Relaxed structures: amorphous SiO2/HfO2 with an oxide layer of 75% Ga and 25% Ce

Each slab has the added oxide between SiO2 below and HfO2 above. Learned potentials melted, quenched and relaxed it. DFT then relaxed only its middle, for up to 12 steps.

A slab (Ce2Ga6Hf24O109Si24), relaxed in r2SCAN:
165
Lattice="10.5 0 0 0 10.5 0 0 0 29" pbc="T T F"
O 3.967 4.629 5.221
O 3.258 1.998 5.456
O 1.226 3.705 5.512
O 4.621 7.228 5.553
Si 2.859 3.557 5.815
O 6.643 5.344 5.883
Si 5.016 5.669 5.967
O 6.356 9.007 6.218
O 9.648 1.973 6.284
O 9.304 4.615 6.263
O 8.404 7.239 6.321
O 3.869 9.921 6.272
O 8.76 9.915 6.445
Si 10.417 3.417 6.494
Si 4.815 8.59 6.487
Si 8.084 5.656 6.648
Si 3.644 0.997 6.702
Si 7.81 8.662 6.85
Si 8.967 0.831 7.233
O 5.014 1.647 7.291
O 2.965 3.715 7.427
O 4.716 5.544 7.545
O 2.458 1.23 7.845
O 7.546 1.38 7.791
O 0.539 3.223 8.013
O 4.599 8.04 8.017
O 2.336 6.853 8.201
O 8.011 5.58 8.277
Si 6.07 1.26 8.438
Si 2.073 2.758 8.379
Si 3.93 6.607 8.443
O 9.85 0.458 8.527
O 7.625 8.585 8.483
O 5.637 10.237 8.806
O 10.43 6.488 9.001
O 0.984 8.976 9.092
Si 1.263 7.377 9.317
Si 9.063 5.75 9.505
O 5.905 2.302 9.617
Si 10.452 10.058 9.696
O 2.338 3.061 9.903
O 4.35 6.312 9.978
Si 8.001 8.319 9.98
O 9.181 4.422 10.419
Si 5.565 9.889 10.427
O 8.354 6.84 10.508
O 9.194 9.293 10.502
O 0.6 0.495 10.821
O 1.705 7.24 10.847
O 6.645 8.619 10.81
O 4.199 9.191 10.898
Ga 5.683 2.182 11.436
O 6.174 0.423 11.48
Si 2.62 3.147 11.488
O 9.214 2.153 11.726
Si 8.523 3.623 11.676
O 6.884 3.66 11.71
Ce 4.683 7.317 11.787
O 3.955 2.408 11.892
Si 0.173 1.479 12.038
O 2.617 4.682 12.002
O 1.301 2.577 12.23
Ga 1.218 7.216 12.587
O 8.701 4.316 13.134
O 4.838 5.249 13.077
O 0.346 5.774 13.185
O 2.947 6.913 13.238
Ce 8.148 8.791 13.213
O 0.333 8.643 13.294
O 0.12 0.647 13.413
Si 3.219 5.276 13.378
O 6.14 7.819 13.444
Ga 6.245 4.093 13.592
O 6.017 2.302 13.715
Si 9.477 5.503 13.936
O 8.552 6.831 13.888
O 7.389 10.264 14.209
Si 0.753 9.896 14.262
O 2.679 4.76 14.747
O 2.251 9.914 14.771
O 6.496 5.072 15.096
Hf 6.378 1.156 15.294
O 9.596 4.893 15.423
Hf 6.18 7.065 15.45
O 10.191 9.856 15.494
O 4.554 8.099 15.975
O 4.653 0.628 16.107
Ga 3.507 9.65 16.107
O 6.895 2.794 16.288
O 7.697 7.867 16.286
Ga 2.766 4.627 16.536
O 8.112 0.701 16.586
O 4.206 3.493 16.653
Ga 5.896 4.316 16.845
Si 9.504 10.426 16.815
Si 10.011 4.725 16.95
O 1.005 3.977 16.978
O 5.701 6.1 17.287
O 10.257 1.016 17.813
O 2.855 5.975 17.773
O 9.834 6.125 17.762
O 2.999 9.026 17.79
O 9.435 9.202 17.874
O 2.622 1.064 18.028
O 9.166 3.737 17.98
Hf 4.466 2.026 18.188
Hf 7.698 2.189 18.19
O 6.152 0.781 18.275
Hf 4.323 7.485 18.271
Hf 8.025 7.779 18.328
O 6.147 8.399 18.43
Hf 1.2 2.428 18.558
O 6.124 3.378 18.573
O 3.049 3.376 18.989
Hf 2.632 10.131 19.609
Hf 2.562 5.207 19.707
Hf 9.818 5.339 19.714
Hf 9.797 10.289 19.728
O 0.747 3.922 19.8
O 0.914 9.207 19.829
Hf 6.031 9.973 19.785
O 8.171 6.491 19.918
O 4.275 8.98 19.933
O 7.998 9.231 19.879
O 8.254 1.421 19.965
O 4.158 6.392 19.999
O 4.383 1.092 20.065
O 0.935 1.236 20.139
O 0.921 6.43 20.113
O 2.684 0.047 21.779
O 6.181 0.049 21.777
O 9.68 0.047 21.774
O 2.684 5.297 21.777
O 6.177 5.298 21.779
O 9.682 5.296 21.774
O 2.685 2.574 21.97
O 6.179 2.575 21.971
O 9.684 2.572 21.969
O 2.685 7.824 21.97
O 6.18 7.826 21.969
O 9.682 7.824 21.969
Hf 0.934 1.458 22.257
Hf 4.432 1.457 22.261
Hf 7.931 1.458 22.259
Hf 0.932 6.71 22.256
Hf 4.433 6.707 22.26
Hf 7.931 6.71 22.258
Hf 2.684 4.044 23.361
Hf 6.181 4.043 23.363
Hf 9.684 4.044 23.358
Hf 2.685 9.293 23.361
Hf 6.183 9.295 23.361
Hf 9.683 9.297 23.358
O 0.929 0.09 23.731
O 4.436 0.088 23.737
O 7.934 0.088 23.733
O 0.93 5.338 23.727
O 4.432 5.337 23.735
O 7.934 5.335 23.728
O 0.935 2.896 23.784
O 4.431 2.894 23.792
O 7.932 2.894 23.785
O 0.935 8.148 23.782
O 4.433 8.145 23.788
O 7.931 8.146 23.784

A slab (Ce2Ga6Hf24O109Si24), relaxed in r2SCAN:
165
Lattice="10.5 0 0 0 10.5 0 0 0 29" pbc="T T F"
O 2.502 4.258 5.158
O 5.231 5.897 5.38
O 10.445 3.09 5.577
Si 3.899 4.96 5.808
O 7.493 2.953 6.002
O 7.966 6.501 6.037
O 4.702 3.563 6.135
Si 1.437 3.488 6.171
Si 9.06 3.06 6.517
Si 6.396 6.218 6.524
O 0.376 6.528 6.55
O 2.119 2.193 6.835
O 3.147 6.063 6.78
Si 6.14 3.351 6.885
Si 9.309 6.097 6.92
O 9.16 4.525 7.161
O 5.918 7.503 7.38
O 1.319 4.409 7.531
O 6.425 4.864 7.462
Si 1.668 5.991 7.471
O 9.197 1.808 7.55
O 5.834 2.175 7.954
O 5.696 10.062 8.119
O 3.481 0.656 8.2
Si 2.323 1.757 8.388
O 9.209 6.753 8.368
Si 6.169 8.598 8.54
Si 5.029 0.92 8.619
O 7.749 8.847 8.731
O 0.892 1.212 8.909
Si 9.854 1.72 9.033
O 1.892 6.64 8.95
O 2.921 3.056 9.172
Si 8.575 7.671 9.459
O 9.773 3.122 9.86
O 5.338 8.227 9.877
O 9.338 0.577 10.106
O 5.175 1.177 10.195
O 9.708 8.436 10.276
Si 1.491 6.212 10.445
O 7.618 6.719 10.357
O 0.003 5.59 10.505
Si 3.31 3.585 10.633
O 4.735 4.386 10.739
O 2.342 4.921 11.039
Si 9.926 4.17 11.086
Si 9.55 9.822 11.106
O 1.681 7.489 11.416
Si 4.782 8.39 11.393
O 3.072 2.423 11.695
O 8.505 4.604 11.706
O 4.187 6.887 11.74
O 3.845 9.655 11.688
Ga 4.336 0.973 11.792
Si 7.749 6.011 11.809
Si 4.83 5.42 12.004
O 8.239 9.808 12.068
O 0.265 9.556 12.163
O 0.321 3.697 12.36
O 6.048 8.468 12.415
O 6.346 5.608 12.465
O 8.363 7.204 12.741
Si 1.003 8.2 12.715
Si 7.558 8.62 12.898
O 5.152 1.541 13.321
O 4.079 4.681 13.268
Ce 1.766 4.686 13.545
O 0.498 6.832 13.527
O 1.65 8.906 14.038
Ga 4.557 2.949 14.197
O 2.609 2.817 14.485
O 7.39 8.859 14.496
O 4.092 8.579 14.557
Si 2.792 9.296 15.122
O 0.427 1.435 15.246
Ga 5.707 8.267 15.153
O 2.892 0.389 15.352
O 2.509 5.639 15.413
Si 1.994 1.728 15.544
O 8.407 1.019 15.745
O 5.091 3.728 15.761
O 9.065 6.235 15.839
O 5.803 6.51 15.816
Ce 0.302 7.311 15.849
Ga 4.254 5.335 16.046
Si 9.688 1.84 16.234
Ga 7.863 9.892 16.167
O 9.397 3.426 16.316
O 2.191 8.623 16.483
O 9.394 8.863 16.517
Ga 7.464 6.231 16.649
O 6.11 9.356 16.551
O 2.054 2.401 16.989
O 10.064 1.661 17.883
O 7.444 4.889 17.927
O 4.08 4.971 17.933
O 7.51 7.469 18.132
O 0.46 7.294 18.171
O 7.44 2.388 18.292
Hf 9.209 3.604 18.33
O 4.167 7.635 18.271
O 4.065 10.118 18.267
O 7.714 10.056 18.285
O 4.202 2.416 18.388
O 0.609 4.469 18.359
O 0.627 9.882 18.394
Hf 2.479 3.643 18.473
Hf 5.821 3.567 18.514
Hf 5.787 8.991 18.548
Hf 2.426 8.936 18.576
Hf 9.4 8.883 18.637
Hf 0.503 0.954 19.722
Hf 4.094 6.303 19.744
Hf 4.083 0.993 19.787
Hf 7.64 1.025 19.779
O 9.202 5.106 19.839
Hf 0.563 6.056 19.763
Hf 7.53 6.239 19.792
O 5.795 5.094 19.894
O 2.435 5.15 19.951
O 2.338 10.421 20.049
O 5.866 10.421 19.992
O 2.171 2.426 20.07
O 9.348 10.338 20.14
O 9.358 2.424 20.175
O 2.305 7.646 20.171
O 9.276 7.593 20.212
O 5.879 7.659 20.217
O 5.863 2.44 20.256
O 0.566 1.265 21.87
O 4.063 1.265 21.871
O 7.565 1.267 21.87
O 0.567 6.515 21.872
O 4.064 6.515 21.874
O 7.568 6.516 21.873
O 0.571 3.792 22.067
O 4.07 3.791 22.067
O 7.571 3.794 22.064
O 0.57 9.041 22.067
O 4.069 9.041 22.067
O 7.57 9.042 22.064
Hf 2.32 2.677 22.357
Hf 5.82 2.678 22.354
Hf 9.32 2.679 22.355
Hf 2.319 7.927 22.358
Hf 5.819 7.929 22.356
Hf 9.319 7.928 22.357
Hf 0.57 0.014 23.455
Hf 4.07 0.014 23.455
Hf 7.571 0.014 23.453
Hf 0.572 5.263 23.457
Hf 4.072 5.262 23.457
Hf 7.571 5.263 23.456
O 2.316 1.307 23.83
O 5.817 1.308 23.826
O 9.317 1.308 23.826
O 2.317 6.557 23.832
O 5.817 6.558 23.828
O 9.319 6.558 23.83
O 2.322 4.115 23.882
O 5.822 4.116 23.881
O 9.321 4.117 23.88
O 2.32 9.365 23.881
O 5.821 9.367 23.88
O 9.32 9.366 23.88

A slab (Ce2Ga6Hf24O109Si24), relaxed in r2SCAN:
165
Lattice="10.5 0 0 0 10.5 0 0 0 29" pbc="T T F"
O 4.016 4.548 5.397
O 1.372 5.433 5.516
O 9.2 5.596 5.468
O 5.059 8.904 5.477
O 6.581 5.103 5.603
O 3.246 7.139 5.576
O 7.426 7.683 5.642
O 7.062 10.428 5.715
O 5.934 2.507 5.76
O 8.515 2.015 5.864
O 2.529 9.743 5.855
O 0.161 3.307 6.036
Si 2.9 5.617 5.984
Si 5.436 4.038 6.068
Si 7.759 6.128 6.051
Si 3.629 8.592 6.148
Si 6.535 8.962 6.143
O 0.315 0.647 6.166
Si 0.003 4.905 6.189
Si 7.073 1.446 6.294
Si 9.963 1.967 6.566
Si 1.467 10.311 6.939
O 2.956 5.472 7.609
O 5.168 4.098 7.683
O 7.894 6.068 7.662
O 0.84 8.974 7.658
O 10.377 5.223 7.788
O 3.792 8.636 7.784
O 6.391 8.9 7.782
O 7.075 1.338 7.912
O 2.117 0.875 8.013
O 5.305 6.587 8.143
O 9.82 1.981 8.186
Si 4.356 5.309 8.407
O 4.625 1.343 8.492
Si 5.158 8.145 8.525
Si 9.157 5.873 8.641
Si 10.429 8.719 8.988
O 9.429 10 9.008
O 9.648 7.329 9.12
Si 3.177 1.198 9.215
Si 6.102 1.544 9.173
Si 9.794 1 9.502
O 6.494 2.992 9.816
O 8.649 4.832 9.775
O 3.969 5.278 9.964
O 5.233 8.464 10.066
O 2.98 2.523 10.18
O 3.058 10.423 10.234
O 0.91 8.763 10.29
O 6.15 0.445 10.361
O 0.664 0.857 10.401
Si 7.403 4.14 10.541
O 8.731 1.507 10.604
Si 1.606 10.099 10.876
O 6.376 5.306 10.955
O 7.689 8.902 11.036
Si 6.189 9.444 10.96
Si 4.811 5.343 11.339
Si 3.113 2.835 11.795
O 7.957 3.515 11.933
Si 8.476 1.99 12.129
O 4.323 3.975 12.111
O 4.624 6.644 12.245
O 5.446 9.227 12.419
O 3.863 1.578 12.511
O 1.745 3.259 12.509
O 9.95 7.073 12.522
Ga 8.408 8.048 12.466
O 1.761 9.839 12.475
O 7.305 1.237 12.997
Si 5.53 7.718 13.092
O 9.7 1.843 13.165
O 7.026 7.242 13.298
O 9.326 9.454 13.423
Hf 0.571 8.242 13.507
Ga 3.199 0.306 13.659
O 2.176 7.055 13.701
Ga 0.724 2.632 13.892
Ce 5.706 2.76 14.073
O 1.797 1.234 14.533
O 4.742 7.86 14.501
Hf 8.387 0.309 14.616
O 7.131 4.186 14.576
O 4.661 0.614 14.825
Si 3.154 7.694 14.787
O 2.667 9.302 14.814
O 4.135 3.263 15.332
O 10.378 3.352 15.386
Ga 8.569 3.57 15.506
O 7.184 9.587 15.461
O 0.28 8.406 15.652
O 7.54 1.96 15.755
O 9.906 0.505 15.856
Hf 1.198 10.366 15.911
Ga 5.541 10.016 15.992
O 3.019 7.032 16.222
Ce 3.675 2.511 17.231
O 5.621 0.929 17.341
O 1.634 1.264 17.308
O 4.9 8.997 17.416
O 8.694 3.752 17.469
O 5.55 3.623 17.643
O 1.804 3.814 17.588
O 1.842 9.286 17.629
Hf 0.049 7.945 17.681
Hf 7.138 2.232 17.94
Hf 0.067 2.571 17.935
O 9.335 6.506 17.872
Hf 3.349 7.827 17.989
O 8.94 1.218 18.2
O 1.458 6.866 18.557
O 3.848 6.115 18.837
O 3.653 1.04 19.049
O 6.897 6.153 19.028
Hf 8.589 5.149 19.078
Hf 5.379 10.238 19.125
Hf 1.89 0.157 19.211
Hf 5.425 4.91 19.189
Hf 1.996 4.991 19.152
O 10.212 9.229 19.265
Ga 8.534 10.355 19.419
O 6.837 1.082 19.541
O 0.559 1.552 19.538
O 0.031 4.127 19.475
O 7.161 3.658 19.63
O 3.573 3.757 19.636
O 7.099 9.098 19.607
O 3.553 9.033 19.684
O 1.816 4.964 21.274
O 5.318 4.965 21.274
O 8.816 4.964 21.273
O 1.815 10.216 21.286
O 5.318 10.215 21.284
O 8.814 10.215 21.289
O 1.816 2.435 21.473
O 5.314 2.436 21.474
O 8.815 2.436 21.475
O 1.816 7.69 21.478
O 5.315 7.688 21.477
O 8.816 7.689 21.479
Hf 0.066 3.55 21.755
Hf 3.565 3.549 21.758
Hf 7.064 3.551 21.756
Hf 0.066 8.803 21.771
Hf 3.566 8.802 21.768
Hf 7.066 8.802 21.769
Hf 1.815 0.966 22.868
Hf 5.315 0.964 22.867
Hf 8.814 0.968 22.869
Hf 1.815 6.211 22.86
Hf 5.315 6.211 22.86
Hf 8.815 6.21 22.86
O 0.065 4.915 23.23
O 3.567 4.915 23.231
O 7.068 4.916 23.23
O 0.066 10.17 23.245
O 3.57 10.167 23.242
O 7.063 10.169 23.245
O 0.066 2.112 23.285
O 3.564 2.11 23.288
O 7.063 2.111 23.286
O 0.066 7.356 23.289
O 3.564 7.356 23.29
O 7.063 7.356 23.289

A slab (Ce2Ga6Hf24O109Si24), relaxed in r2SCAN:
165
Lattice="10.5 0 0 0 10.5 0 0 0 29" pbc="T T F"
O 6.726 3.791 5.315
O 4.233 2.712 5.385
O 1.91 1.123 5.774
O 9.252 4.657 5.811
Si 5.255 3.833 6
O 4.84 5.424 5.979
O 0.233 6.815 6.128
O 0.331 9.541 6.15
Si 3.357 1.663 6.301
Si 7.985 3.82 6.343
O 4.16 0.255 6.529
O 8.543 8.26 6.604
O 8.288 2.269 6.661
Si 10.364 5.351 6.766
Si 10.164 8.204 6.763
Si 1.011 0.326 6.876
O 1.026 4.237 6.909
O 6.202 9.382 7.003
O 4.175 7.852 7.135
Si 4.406 6.244 7.344
Si 4.647 9.438 7.382
O 10.489 1.35 7.581
O 2.946 2.609 7.582
O 5.408 3.419 7.597
O 7.623 4.59 7.733
O 3.037 5.492 7.735
Si 7.622 9.087 7.657
Si 8.918 1.454 7.9
Si 2.288 4.052 7.91
O 8.337 10.475 7.993
O 1.908 10.267 8.1
O 9.9 5.67 8.299
O 10.433 8.205 8.377
Si 6.268 4.406 8.586
O 5.475 5.844 8.553
O 4.267 9.809 8.923
O 7.386 8.302 9.042
O 8.599 2.178 9.297
Si 10.288 6.881 9.305
O 1.813 3.983 9.434
Si 2.735 9.866 9.444
O 6.524 3.852 10.05
O 2.418 8.398 10.118
O 0.721 6.206 10.446
O 2.538 0.566 10.504
O 9.244 7.504 10.483
Si 8.143 8.719 10.45
O 8.773 10.228 10.54
Si 8.674 1.359 10.76
Si 2.347 4.347 10.897
O 6.729 6.215 11.017
O 3.125 5.757 11.104
O 3.371 3.097 11.223
Si 7.153 4.7 11.299
Si 3.112 7.415 11.251
O 4.668 7.838 11.262
O 10.065 1.832 11.467
O 8.729 4.545 11.508
Si 3.07 1.54 11.677
O 7.444 1.698 11.746
O 7.123 8.64 11.698
O 1.043 4.071 11.933
Ga 10.126 5.675 11.854
Si 6.087 7.405 11.912
O 4.419 0.949 12.305
Si 0.504 2.583 12.519
O 6.245 4.127 12.543
O 2.475 7.78 12.7
O 1.848 1.694 12.761
Hf 5.87 2.129 12.91
O 5.951 6.885 13.406
O 10.111 6.273 13.495
O 10.377 2.836 13.975
O 4.473 3.182 14.054
Hf 5.36 5.144 14.257
Si 2.914 7.573 14.255
O 3.631 6.176 14.491
O 6.618 1.922 14.784
O 3.758 8.915 14.768
O 7.307 4.851 14.905
Ga 10.388 6.408 15.234
O 1.544 7.59 15.177
Ce 8.411 3.269 15.309
O 1.76 0.034 15.417
Ga 5.071 2.54 15.786
Si 3.289 10.054 15.832
Ce 1.2 2.439 15.927
Ga 0.671 9.101 15.911
O 10.199 4.687 16.046
O 9.707 7.983 16.024
O 4.125 0.92 16.109
O 5.012 4.403 16.147
O 9.934 1.356 16.297
O 2.663 3.195 17.288
O 3.178 9.332 17.291
O 8.119 3.327 17.474
O 0.622 9.541 17.715
O 5.444 2.528 17.755
O 3.228 6.358 17.834
O 8.459 6.32 17.859
O 5.711 6.401 17.868
O 0.25 2.8 18.038
Hf 4.397 4.723 18.016
O 0.474 6.348 17.953
O 5.642 9.802 17.982
O 8.642 9.845 17.966
Ga 9.68 0.96 18.189
Hf 9.664 4.681 18.186
Hf 4.491 8.002 18.246
Hf 9.597 8.017 18.2
Ga 4.669 0.9 18.273
O 2.978 1.021 19.046
Hf 1.815 2.828 19.316
Hf 7.028 2.885 19.255
Hf 1.816 9.77 19.317
O 8.233 1.284 19.363
Hf 1.856 6.303 19.369
Hf 7.089 6.303 19.367
Hf 7.159 9.887 19.37
O 2.979 4.469 19.533
O 3.011 8.134 19.622
O 0.479 0.912 19.721
O 5.674 4.539 19.68
O 8.232 4.537 19.681
O 8.163 8.065 19.654
O 0.488 4.579 19.818
O 0.453 8.099 19.826
O 5.756 1.086 19.856
O 5.699 8.032 19.861
O 1.62 2.813 21.469
O 6.87 2.816 21.468
O 1.617 6.304 21.47
O 6.869 6.306 21.47
O 1.616 9.805 21.466
O 6.865 9.809 21.465
O 4.342 2.806 21.669
O 9.591 2.808 21.663
O 4.34 6.304 21.67
O 9.59 6.307 21.666
O 4.337 9.802 21.663
O 9.589 9.808 21.657
Hf 0.203 1.058 21.949
Hf 0.202 8.056 21.95
Hf 5.451 1.054 21.951
Hf 0.206 4.557 21.953
Hf 5.456 4.556 21.957
Hf 5.452 8.054 21.953
Hf 8.117 9.806 23.049
Hf 2.867 2.804 23.056
Hf 8.118 2.806 23.053
Hf 2.866 6.301 23.058
Hf 8.118 6.306 23.055
Hf 2.865 9.8 23.054
O 1.569 1.058 23.423
O 6.821 1.06 23.422
O 1.573 4.556 23.431
O 6.824 4.559 23.432
O 1.569 8.053 23.425
O 6.821 8.061 23.424
O 4.01 1.048 23.476
O 9.262 1.054 23.474
O 4.015 4.552 23.482
O 9.265 4.555 23.476
O 4.011 8.054 23.48
O 9.262 8.06 23.475

A slab (Ce2Ga6Hf24O109Si24), relaxed in r2SCAN:
165
Lattice="10.5 0 0 0 10.5 0 0 0 29" pbc="T T F"
O 2.177 1.953 5.052
O 4.917 3.121 5.314
O 10.025 1.533 5.47
O 7.594 2.522 5.566
O 1.139 9.95 5.572
O 7.888 10.375 5.699
Si 1.027 1.058 5.83
Si 3.613 2.255 5.825
O 4.228 0.771 5.999
Si 8.544 1.323 6.115
O 7.317 7.693 6.096
Si 6.32 3.353 6.151
O 6.665 4.953 6.159
O 0.892 7.412 6.311
O 9.104 5.886 6.432
O 3.289 8.769 6.45
Si 1.653 8.799 6.619
O 0.946 4.78 6.653
Si 7.544 6.204 6.739
Si 7.343 9.203 6.699
Si 0.102 6.146 6.96
Si 4.272 9.977 6.969
O 3.107 3.1 7.125
O 5.803 9.532 7.091
O 1.308 1.248 7.436
O 6.145 2.661 7.629
Si 2.081 4.221 7.66
O 8.712 1.345 7.759
O 3.034 5.487 8.016
O 8.376 9.32 7.979
O 1.35 9.315 8.161
O 7.179 6.339 8.318
O 3.615 0.023 8.354
Si 2.012 0.276 8.547
O 10.498 6.438 8.54
Si 8.544 0.18 8.883
O 1.42 3.741 9.08
Si 6.6 2.332 9.158
Si 3.711 5.869 9.414
O 7.112 0.799 9.491
O 7.835 3.322 9.451
O 5.267 5.59 9.514
Si 6.46 6.67 9.735
O 3.335 7.386 9.744
O 5.772 8.142 9.982
O 9.616 10.222 9.959
O 1.85 0.767 10.065
Si 10.321 6.24 10.114
O 5.393 2.766 10.176
O 9.549 4.873 10.404
O 3.395 4.552 10.532
Si 1.709 4.259 10.593
O 9.628 7.558 10.698
Si 8.731 3.539 10.768
O 1.279 5.829 10.758
Si 4.311 8.223 10.791
O 7.215 6.252 11.105
Si 9.977 9.1 11.1
O 3.651 9.667 11.135
O 1.095 9.055 11.215
O 9.599 2.285 11.254
Si 4.661 3.598 11.335
Si 2.149 10.284 11.345
O 1.501 3.289 11.791
O 7.786 3.852 12.034
O 4.428 7.323 12.079
O 5.43 4.705 12.255
O 3.959 2.666 12.403
Si 6.991 5.221 12.357
O 9.225 9.55 12.407
O 1.773 0.493 12.749
Ce 0.154 2.302 13.126
O 10.369 4.647 13.467
Ga 3.715 6.919 13.677
O 2.882 5.177 13.777
O 7.478 5.64 13.828
O 1.948 7.594 13.919
Ga 1.155 5.881 14.033
Ga 8.541 9.738 14.057
Hf 3.708 3.327 14.284
O 6.857 10.243 14.356
O 9.944 0.448 14.7
O 9.023 2.775 14.686
O 5.115 7.149 14.745
Ce 1.63 9.755 14.813
O 3.677 9.937 14.943
O 5.32 2.218 14.955
O 2.088 2.495 14.993
O 8.826 8.203 15.019
Hf 8.956 4.703 15.056
Hf 5.401 0.224 15.491
O 0.148 5.884 15.607
Ga 5.948 5.921 15.69
O 4.499 4.508 15.869
O 7.125 4.571 16.186
O 0.587 8.759 16.28
Hf 9.392 1.684 16.436
Si 9.49 8.503 16.447
O 7.376 1.611 16.797
Hf 5.83 2.994 16.924
O 9.767 3.784 16.905
O 0.788 1.084 16.955
O 4.006 1.597 16.968
Ga 2.231 2.296 17.027
O 8.853 9.866 17.135
O 2.092 4.136 17.423
O 5.398 6.676 17.397
O 9.331 7.17 17.422
O 5.674 10.056 17.412
Hf 0.457 5.361 17.526
Hf 3.799 5.353 17.695
O 2.131 6.724 17.744
O 5.109 4.069 18.368
O 2.279 9.787 18.351
Hf 7.433 0.294 18.532
Hf 4.049 0.301 18.656
O 9.279 1.394 18.704
Ga 0.707 0.316 18.781
O 5.826 1.629 18.891
O 2.303 1.752 18.907
Hf 5.815 7.446 19.219
O 7.407 8.812 19.237
Hf 2.283 7.962 19.311
O 0.132 5.969 19.439
Hf 9.125 7.626 19.389
O 0.292 8.793 19.425
O 4.227 8.777 19.412
O 7.461 6.203 19.546
O 3.932 6.184 19.553
O 0.437 3.425 20.381
O 7.491 3.404 20.403
O 3.93 3.417 20.534
O 7.537 0.808 20.591
O 0.48 0.855 20.611
O 4.002 0.861 20.619
Hf 9.207 2.395 20.78
Hf 2.184 2.468 20.849
Hf 5.704 2.488 20.823
O 2.183 6.881 21.236
O 5.685 6.88 21.23
O 9.197 6.877 21.235
Hf 0.455 5.343 21.434
Hf 3.955 5.347 21.433
Hf 7.46 5.344 21.433
O 2.204 4.358 21.931
O 5.705 4.361 21.93
O 9.204 4.354 21.94
O 9.188 9.447 21.915
O 2.188 9.451 21.913
O 5.693 9.453 21.901
Hf 3.935 0.052 22.45
Hf 0.434 0.05 22.46
Hf 7.436 0.052 22.461
O 2.194 1.388 22.615
O 5.692 1.388 22.617
O 9.195 1.384 22.633
Hf 2.191 7.783 23.041
Hf 5.692 7.788 23.036
Hf 9.194 7.78 23.043
O 0.445 6.529 23.18
O 3.944 6.533 23.174
O 7.445 6.535 23.171
O 0.44 8.97 23.761
O 3.947 8.974 23.753
O 7.434 8.973 23.761
